Relaxed structures: I-42d CuGaSe2(103) on I-42m Ag2ZnSnS4(103)

1 cell of CuGaSe2(103) on 1 of Ag2ZnSnS4(103), with [010] along [010]; the film is strained by +1.4% and −2.6% in the plane and +0.9% along its normal. The learned potential PET-MAD placed the film on the substrate, for up to three pairs of terminations. DFT then relaxed up to 6 Å on each side of the interface, with the rest of the substrate held and the rest of the film rigid, and the same atoms of each slab alone.

The interface (14 Ag, 16 Cu, 16 Ga, 28 S, 32 Se, 7 Sn and 7 Zn atoms), relaxed in r2SCAN+rVV10:
120
Lattice="5.4507 0 0 -2.7253 10.1865 0 0 0 60.48" pbc="T T F"
S 1.032 1.687 6.726
S -1.347 8.091 7.048
Ag 2.618 3.295 7.328
Zn -0.5 10.043 7.572
Ag 0.082 6.879 8.455
S 4.274 4.334 8.606
Sn -0.104 2.15 8.835
S 4.023 0.118 9.058
Ag 3.091 8.366 9.327
S 1.569 6.302 10.224
Zn 2.744 4.3 10.425
S 1.408 2.406 10.739
Ag 2.739 0.291 11.227
S -1.397 8.453 11.772
Sn 0 6.497 12.062
S 4.054 4.542 12.351
Ag 0 2.498 12.874
S 4.122 0.399 13.357
Zn 2.725 8.685 13.687
S 1.397 6.784 14.018
Ag 2.725 4.685 14.5
S 1.328 2.641 15.023
Sn 2.725 0.686 15.313
S -1.397 8.917 15.602
Ag 0 6.873 16.126
S 4.122 4.774 16.608
Zn 0 2.873 16.938
S 4.122 0.973 17.269
Ag 2.725 9.06 17.751
S 1.328 7.016 18.274
Sn 2.725 5.061 18.564
S 1.328 3.105 18.853
Ag 2.725 1.061 19.377
S -1.328 9.149 19.859
Zn 0 7.248 20.189
S -1.328 5.348 20.52
Ag 0 3.249 21.002
S 4.054 1.205 21.526
Sn 2.725 9.436 21.815
S 1.328 7.48 22.105
Ag 2.725 5.436 22.628
S 1.397 3.337 23.11
Zn 2.714 1.425 23.425
S -1.329 9.709 23.764
Ag -0.037 7.584 24.24
S -1.426 5.544 24.826
Sn -0.016 3.587 25.067
S 4.03 1.64 25.333
Ag 2.707 9.791 25.872
S 1.44 7.63 26.317
Zn 2.679 5.702 26.721
S 1.275 3.9 27.112
Ag 2.67 1.839 27.467
S -1.361 9.955 27.963
Sn 0.038 8.051 28.237
S -1.359 5.992 28.685
Cu 0.007 4.199 28.983
Se 4.323 2.149 29.433
Cu 0.185 0.2 29.824
Se 1.533 8.436 30.313
Ga 2.832 6.396 30.637
Se 1.462 4.464 30.925
Ga 2.957 2.531 31.306
Se 1.546 0.582 31.759
Cu 0.131 8.829 32.206
Se -1.167 6.842 32.52
Cu 0.178 4.878 32.904
Se 4.236 2.981 33.327
Ga 0.159 1.02 33.686
Se 1.507 9.241 34.103
Ga 2.88 7.278 34.464
Se 1.52 5.311 34.844
Cu 2.883 3.374 35.237
Se 1.55 1.418 35.628
Cu 0.147 9.647 36.027
Se -1.205 7.702 36.414
Ga 0.152 5.732 36.797
Se 4.21 3.785 37.187
Ga 0.153 1.834 37.564
Se 1.52 10.051 37.947
Cu 2.883 8.114 38.34
Se 1.55 6.158 38.73
Cu 2.872 4.201 39.13
Se 1.52 2.255 39.517
Ga 2.878 0.285 39.899
Se -1.24 8.525 40.29
Ga 0.153 6.574 40.666
Se -1.205 4.604 41.049
Cu 0.157 2.667 41.442
Se 4.276 0.711 41.833
Cu 2.872 8.94 42.232
Se 1.52 6.995 42.619
Ga 2.878 5.025 43.002
Se 1.485 3.078 43.392
Ga 2.878 1.127 43.769
Se -1.205 9.344 44.152
Cu 0.157 7.407 44.545
Se -1.175 5.451 44.935
Cu 0.146 3.494 45.335
Se 4.246 1.549 45.722
Ga -2.573 9.764 46.104
Se 1.485 7.818 46.495
Ga 2.878 5.867 46.871
Se 1.52 3.897 47.254
Cu 2.883 1.96 47.647
Se 1.55 0.004 48.038
Cu 0.127 8.224 48.452
Se -1.214 6.275 48.844
Ga 0.181 4.319 49.2
Se 4.19 2.4 49.6
Ga 0.177 0.512 50.003
Se 1.629 8.602 50.292
Cu 2.985 6.668 50.886
Se 1.544 4.714 51.145
Cu 3.048 2.789 51.689
Ga -0.206 8.907 51.74
Se 1.499 0.825 51.986
Ga -0.326 4.919 52.646
Se -1.238 7.145 52.914
Se 4.09 3.272 53.754

The strained slab of I-42d CuGaSe2(103) alone (16 Cu, 16 Ga and 32 Se atoms), relaxed in r2SCAN+rVV10:
64
Lattice="5.4507 0 0 -2.7253 10.1865 0 0 0 38.4" pbc="T T F"
Se 3.916 2.006 6.912
Se 1.382 8.388 7.541
Cu 0.008 3.474 7.578
Cu 5.111 0.282 8.03
Ga 2.454 6.767 8.736
Se 1.565 4.525 8.814
Ga 2.954 2.47 9.018
Se 1.525 0.519 9.472
Cu 0.392 8.797 9.679
Se -1.166 6.92 10.264
Cu 0.079 4.902 10.686
Se 4.233 2.924 11.049
Ga 0.183 0.977 11.416
Se 1.476 9.226 11.797
Ga 2.885 7.304 12.221
Se 1.527 5.317 12.579
Cu 2.889 3.38 12.972
Se 1.557 1.424 13.362
Cu 0.153 9.653 13.762
Se -1.198 7.708 14.149
Ga 0.159 5.738 14.531
Se 4.217 3.791 14.921
Ga 0.159 1.84 15.298
Se 1.527 10.057 15.681
Cu 2.889 8.12 16.074
Se 1.557 6.164 16.465
Cu 2.878 4.207 16.864
Se 1.527 2.261 17.251
Ga 2.884 0.291 17.634
Se -1.234 8.531 18.024
Ga 0.159 6.58 18.401
Se -1.198 4.61 18.784
Cu 0.164 2.673 19.177
Se 4.282 0.717 19.567
Cu 2.878 8.946 19.967
Se 1.527 7.001 20.354
Ga 2.884 5.031 20.736
Se 1.491 3.084 21.126
Ga 2.885 1.133 21.503
Se -1.198 9.35 21.886
Cu 0.164 7.413 22.279
Se -1.169 5.457 22.67
Cu 0.153 3.5 23.069
Se 4.252 1.555 23.456
Ga -2.567 9.771 23.839
Se 1.491 7.824 24.229
Ga 2.885 5.873 24.606
Se 1.527 3.903 24.988
Cu 2.889 1.966 25.382
Se 1.557 0.011 25.772
Cu 0.134 8.23 26.187
Se -1.208 6.281 26.578
Ga 0.187 4.325 26.934
Se 4.197 2.406 27.334
Ga 0.183 0.518 27.737
Se 1.635 8.608 28.026
Cu 2.992 6.674 28.62
Se 1.551 4.72 28.88
Cu 3.054 2.795 29.424
Ga -0.199 8.913 29.475
Se 1.506 0.831 29.72
Ga -0.32 4.925 30.38
Se -1.232 7.151 30.649
Se 4.096 3.278 31.488

The interface (14 Ag, 16 Cu, 16 Ga, 28 S, 32 Se, 7 Sn and 7 Zn atoms), relaxed in r2SCAN+rVV10:
120
Lattice="5.4507 0 0 -2.7253 10.1865 0 0 0 60.48" pbc="T T F"
S 3.985 4.014 6.786
S 4.249 0.047 7.027
Sn -0.408 2.152 7.665
S 1.229 6.18 8.244
Ag 2.396 8.393 8.35
Zn 2.656 4.419 8.635
S 1.512 2.341 9.08
Ag 2.998 0.235 9.241
S -1.293 8.511 10.074
Sn 0.01 6.468 10.277
S 4.012 4.549 10.584
Ag -0.029 2.519 11.104
S 4.125 0.396 11.581
Zn 2.731 8.683 11.925
S 1.397 6.784 12.254
Ag 2.725 4.685 12.736
S 1.328 2.641 13.259
Sn 2.725 0.686 13.549
S -1.397 8.917 13.839
Ag 0 6.873 14.362
S 4.122 4.774 14.844
Zn 0 2.873 15.175
S 4.122 0.973 15.505
Ag 2.725 9.06 15.987
S 1.328 7.016 16.511
Sn 2.725 5.061 16.8
S 1.328 3.105 17.09
Ag 2.725 1.061 17.613
S -1.328 9.149 18.095
Zn 0 7.248 18.426
S -1.328 5.348 18.756
Ag 0 3.249 19.239
S 4.054 1.205 19.762
Sn 2.725 9.436 20.051
S 1.328 7.48 20.341
Ag 2.725 5.436 20.864
S 1.397 3.337 21.347
Zn 2.725 1.437 21.677
S -1.328 9.723 22.007
Ag 0 7.624 22.49
S -1.397 5.58 23.013
Sn 0 3.624 23.303
S 4.03 1.682 23.608
Ag 2.74 9.859 24.131
S 1.414 7.733 24.623
Zn 2.699 5.794 24.907
S 1.395 3.892 25.244
Ag 2.769 1.845 25.838
S -1.403 9.917 26.305
Sn -0.047 7.942 26.536
S -1.397 5.974 26.799
Ag -0.157 3.79 27.243
S 4.113 1.724 27.948
Zn -2.696 10.112 28.232
S 1.361 8.185 28.595
Ag 2.801 6.097 28.962
Se 1.397 4.012 29.359
Ga 2.856 2.228 29.757
Se 1.447 0.228 30.232
Ga 0.123 8.48 30.584
Se -1.099 6.466 30.999
Cu 0.236 4.478 31.354
Se 4.256 2.583 31.724
Cu 0.12 0.659 32.181
Se 1.538 8.879 32.5
Ga 2.903 6.896 32.896
Se 1.51 4.959 33.305
Ga 2.891 3.003 33.661
Se 1.538 1.028 34.057
Cu 0.175 9.276 34.434
Se -1.162 7.33 34.834
Cu 0.157 5.37 35.229
Se 4.256 3.425 35.616
Ga 0.163 1.455 35.999
Se 1.496 9.695 36.389
Ga 2.889 7.744 36.766
Se 1.531 5.774 37.149
Cu 2.893 3.837 37.542
Se 1.561 1.881 37.932
Cu 0.157 10.11 38.332
Se -1.194 8.165 38.719
Ga 0.163 6.194 39.101
Se 4.221 4.248 39.492
Ga 0.164 2.297 39.868
Se 4.257 0.327 40.251
Cu 2.893 8.576 40.644
Se 1.561 6.621 41.035
Cu 2.883 4.663 41.434
Se 1.531 2.718 41.821
Ga 2.888 0.748 42.204
Se -1.23 8.988 42.594
Ga 0.164 7.037 42.971
Se -1.194 5.067 43.354
Cu 0.168 3.13 43.747
Se 4.286 1.174 44.137
Cu 2.883 9.403 44.537
Se 1.531 7.458 44.924
Ga 2.888 5.487 45.306
Se 1.496 3.541 45.697
Ga 2.889 1.59 46.073
Se -1.194 9.807 46.456
Cu 0.168 7.87 46.849
Se -1.164 5.914 47.24
Cu 0.157 3.957 47.639
Se 4.256 2.011 48.027
Ga 0.163 0.041 48.409
Se 1.484 8.298 48.818
Ga 2.917 6.36 49.187
Se 1.513 4.415 49.556
Cu 2.815 2.438 49.919
Se 1.569 0.423 50.355
Cu 0.395 8.72 50.936
Se -1.197 6.821 51.134
Ga 0.238 4.876 51.587
Se 4.295 2.822 51.794
Ga 5.183 0.58 51.876
Cu 2.388 7.065 52.575
Cu 2.744 3.884 53.031
Se 1.387 9.145 53.071
Se 1.195 5.343 53.695

The strained slab of I-42d CuGaSe2(103) alone (16 Cu, 16 Ga and 32 Se atoms), relaxed in r2SCAN+rVV10:
64
Lattice="5.4507 0 0 -2.7253 10.1865 0 0 0 38.4" pbc="T T F"
Se 1.355 4.044 6.922
Se 1.497 0.175 7.763
Ga 2.39 2.409 8.043
Se -1.214 6.495 8.673
Ga -0.191 8.603 8.931
Cu 0.326 4.582 8.969
Se 4.28 2.618 9.514
Cu 0.249 0.66 9.773
Se 1.641 8.904 10.376
Ga 2.909 6.792 10.661
Se 1.468 4.908 11.072
Ga 2.918 2.99 11.467
Se 1.526 1.029 11.819
Cu 0.16 9.272 12.225
Se -1.168 7.308 12.615
Cu 0.165 5.363 13.026
Se 4.264 3.417 13.413
Ga 0.17 1.447 13.795
Se 1.503 9.687 14.185
Ga 2.896 7.736 14.562
Se 1.539 5.766 14.945
Cu 2.901 3.829 15.338
Se 1.568 1.873 15.729
Cu 0.165 10.102 16.128
Se -1.187 8.157 16.515
Ga 0.17 6.187 16.898
Se 4.228 4.24 17.288
Ga 0.171 2.289 17.665
Se 4.264 0.32 18.048
Cu 2.901 8.569 18.441
Se 1.568 6.613 18.831
Cu 2.89 4.656 19.231
Se 1.538 2.71 19.618
Ga 2.896 0.74 20
Se -1.222 8.98 20.39
Ga 0.171 7.029 20.767
Se -1.187 5.059 21.15
Cu 0.175 3.122 21.543
Se 4.294 1.166 21.934
Cu 2.89 9.395 22.333
Se 1.538 7.45 22.72
Ga 2.896 5.48 23.103
Se 1.503 3.533 23.493
Ga 2.896 1.582 23.87
Se -1.187 9.799 24.253
Cu 0.175 7.862 24.646
Se -1.157 5.906 25.036
Cu 0.164 3.949 25.436
Se 4.264 2.004 25.823
Ga 0.17 0.033 26.205
Se 1.492 8.29 26.614
Ga 2.924 6.352 26.983
Se 1.52 4.407 27.352
Cu 2.822 2.431 27.716
Se 1.576 0.415 28.152
Cu 0.402 8.713 28.732
Se -1.19 6.813 28.93
Ga 0.246 4.868 29.383
Se 4.303 2.815 29.59
Ga 5.191 0.573 29.672
Cu 2.396 7.058 30.371
Cu 2.751 3.876 30.827
Se 1.394 9.137 30.867
Se 1.202 5.335 31.492

The interface (14 Ag, 16 Cu, 16 Ga, 28 S, 32 Se, 7 Sn and 7 Zn atoms), relaxed in r2SCAN+rVV10:
120
Lattice="5.4507 0 0 -2.7253 10.1865 0 0 0 60.48" pbc="T T F"
S 1.032 1.687 6.773
S -1.347 8.091 7.095
Ag 2.618 3.295 7.374
Zn -0.5 10.043 7.618
Ag 0.082 6.879 8.501
S 4.274 4.334 8.652
Sn -0.104 2.15 8.881
S 4.023 0.118 9.104
Ag 3.091 8.366 9.373
S 1.569 6.302 10.27
Zn 2.744 4.3 10.471
S 1.408 2.406 10.785
Ag 2.739 0.291 11.273
S -1.397 8.453 11.818
Sn 0 6.497 12.108
S 4.054 4.542 12.397
Ag 0 2.498 12.921
S 4.122 0.399 13.403
Zn 2.725 8.685 13.733
S 1.397 6.784 14.064
Ag 2.725 4.685 14.546
S 1.328 2.641 15.069
Sn 2.725 0.686 15.359
S -1.397 8.917 15.648
Ag 0 6.873 16.172
S 4.122 4.774 16.654
Zn 0 2.873 16.984
S 4.122 0.973 17.315
Ag 2.725 9.06 17.797
S 1.328 7.016 18.321
Sn 2.725 5.061 18.61
S 1.328 3.105 18.9
Ag 2.725 1.061 19.423
S -1.328 9.149 19.905
Zn 0 7.248 20.236
S -1.328 5.348 20.566
Ag 0 3.249 21.048
S 4.054 1.205 21.572
Sn 2.725 9.436 21.861
S 1.328 7.48 22.151
Ag 2.725 5.436 22.674
S 1.397 3.337 23.156
Zn 2.72 1.436 23.474
S -1.335 9.719 23.823
Ag -0.03 7.599 24.284
S -1.399 5.553 24.842
Sn 0.019 3.596 25.137
S 4.02 1.67 25.384
Ag 2.689 9.845 25.937
S 1.454 7.667 26.369
Zn 2.67 5.662 26.706
S 1.227 3.95 27.178
Ag 2.719 1.991 27.584
S -1.251 9.955 28.002
Sn 0.038 7.919 28.284
S -1.336 5.926 28.664
Se 4.461 2.251 29.455
Ga 0.16 0.306 29.856
Se 1.588 8.352 30.351
Ga 2.941 6.242 30.641
Se 1.498 4.375 30.827
Cu 2.973 2.507 31.281
Se 1.637 0.529 31.762
Cu 0.152 8.748 32.233
Se -1.142 6.771 32.544
Ga 0.269 4.783 32.86
Se 4.261 2.893 33.3
Ga 0.212 0.959 33.671
Se 1.606 9.144 34.076
Cu 2.942 7.191 34.463
Se 1.609 5.245 34.834
Cu 2.936 3.297 35.24
Se 1.584 1.352 35.627
Ga 0.216 9.568 36.01
Se -1.177 7.621 36.4
Ga 0.217 5.67 36.777
Se 4.31 3.7 37.16
Cu 0.221 1.763 37.553
Se 1.614 9.994 37.943
Cu 2.936 8.037 38.343
Se 1.584 6.091 38.73
Ga 2.941 4.121 39.112
Se 1.549 2.175 39.502
Ga 2.942 0.223 39.879
Se -1.141 8.44 40.262
Cu 0.221 6.503 40.655
Se -1.111 4.547 41.045
Cu 0.21 2.59 41.445
Se 4.31 0.645 41.832
Ga 2.942 8.861 42.215
Se 1.549 6.914 42.605
Ga 2.942 4.963 42.982
Se 1.584 2.994 43.364
Cu 2.947 1.056 43.758
Se -1.111 9.287 44.148
Cu 0.21 7.33 44.548
Se -1.141 5.385 44.935
Ga 0.216 3.414 45.317
Se 4.274 1.468 45.707
Ga -2.509 9.703 46.084
Se 1.584 7.733 46.467
Cu 2.947 5.796 46.86
Se 1.614 3.841 47.251
Cu 2.936 1.883 47.65
Se -1.141 10.124 48.037
Ga 0.216 8.154 48.42
Se -1.188 6.225 48.828
Ga 0.244 4.286 49.198
Se 4.291 2.342 49.567
Cu 0.142 0.365 49.93
Se 1.622 8.536 50.366
Cu 3.174 6.647 50.946
Se 1.581 4.747 51.145
Ga 3.017 2.803 51.598
Se 1.623 0.749 51.805
Ga -0.214 8.693 51.887
Cu -0.284 4.992 52.586
Cu 0.072 1.81 53.041
Se -1.286 7.072 53.082
Se 3.973 3.269 53.706
